Relaxed point defects in ScNa3Ge2Se6 (P312)

Each is one defect in a periodic cell, named by the atoms that it adds and removes. Nearby atoms may have rearranged, and its site needn't be the most stable one. Unless it was free, the lattice is the bulk crystal's, which may come from another functional.

Se in place of one Ge atom (Ge7Na12Sc4Se25, charge +1, atomic moments summing to 0.7 μB), relaxed in r2SCAN+rVV10:
48
Lattice="-6.7807 0 7.486 -6.7807 0 -7.486 0 -11.7446 0" pbc="T T T"
Se -7.856 -9.545 -5.456
Se -7.909 -6.081 -5.53
Se -8.181 -2.078 -5.461
Se -6.774 -0.006 -5.16
Sc -6.757 -7.762 -3.697
Na -6.789 -3.992 -3.749
Ge -6.787 -0.009 -2.621
Ge -10.175 -5.871 -2.524
Ge -3.37 -5.864 -2.538
Se -5.76 -9.731 -2.079
Se -5.554 -1.919 -2.108
Se -9.052 -0.124 -2.088
Se -8.896 -7.774 -1.963
Se -2.11 -7.768 -1.952
Se -9.154 -3.824 -1.968
Se -5.651 -6.018 -1.923
Se -2.365 -3.813 -1.93
Se -2.288 -0.131 -1.941
Na -3.4 -9.775 -0.006
Na -10.145 -9.713 -0.004
Na -6.779 -7.86 -0.002
Na -13.515 -7.822 -0.013
Na -13.558 -3.953 -0.001
Na -6.823 -3.952 -0.001
Na -10.146 -1.956 -0.015
Na -3.463 -1.931 -0.029
Se -7.798 -9.683 1.975
Se -11.435 -7.763 2.003
Se -4.677 -7.786 1.98
Se -7.878 -6.012 1.974
Se -11.184 -3.806 1.981
Se -4.381 -3.823 1.951
Se -8.049 -1.89 1.97
Se -11.083 -0.117 2.037
Se -4.505 -0.144 1.98
Ge -6.781 -11.726 2.567
Ge -10.161 -5.854 2.553
Ge -3.405 -5.894 2.569
Na -3.442 -9.757 3.756
Na -10.111 -9.733 3.773
Sc -6.788 -7.824 3.757
Na -6.782 -3.917 3.754
Sc -10.105 -2 3.771
Sc -3.471 -1.995 3.774
Ge -6.788 -11.732 4.962
Se -5.758 -9.69 5.537
Se -5.68 -6.006 5.518
Se -5.531 -1.901 5.556

Se in place of one Ge atom (Ge7Na12Sc4Se25, charge -1, atomic moments summing to 0.7 μB), relaxed in r2SCAN+rVV10:
48
Lattice="-6.7807 0 7.486 -6.7807 0 -7.486 0 -11.7446 0" pbc="T T T"
Se -6.784 -11.743 -5.6
Se -7.961 -9.507 -5.475
Se -7.891 -5.969 -5.508
Se -8.199 -2.117 -5.508
Na -6.775 -3.915 -3.762
Sc -6.767 -7.833 -3.722
Sc -10.182 -1.955 -3.724
Ge -6.764 -11.727 -2.881
Ge -3.394 -5.844 -2.564
Ge -10.166 -5.875 -2.529
Se -5.721 -9.643 -2.062
Se -5.499 -1.941 -2.108
Se -9.087 -0.146 -2.079
Se -2.129 -7.76 -1.985
Se -5.676 -5.952 -1.967
Se -2.323 -3.83 -1.983
Se -8.904 -7.78 -1.949
Se -9.155 -3.827 -1.95
Se -2.287 -0.146 -1.932
Na -10.113 -9.837 -0.027
Na -3.42 -9.769 -0.022
Na -6.743 -7.831 -0.026
Na -0.034 -7.818 0.019
Na -6.772 -3.874 -0.043
Na -0.038 -3.915 0.003
Na -3.464 -2.013 -0.035
Na -10.111 -1.91 -0.016
Se -11.178 -3.813 1.918
Se -7.767 -9.692 1.976
Se -11.442 -7.778 1.957
Se -4.666 -7.778 1.995
Se -7.888 -6.031 1.97
Se -4.475 -3.84 1.992
Se -7.971 -1.975 1.985
Se -10.98 -0.105 2.001
Se -4.501 -0.145 1.95
Ge -10.182 -5.865 2.524
Ge -3.396 -5.861 2.559
Ge -6.772 -0.022 2.558
Sc -10.165 -1.954 3.728
Na -10.133 -9.756 3.751
Na -3.442 -9.791 3.77
Sc -6.786 -7.837 3.752
Na -6.774 -3.95 3.765
Ge -6.792 -0.019 4.961
Se -5.788 -9.697 5.541
Se -5.675 -6.031 5.528
Se -5.544 -1.937 5.545
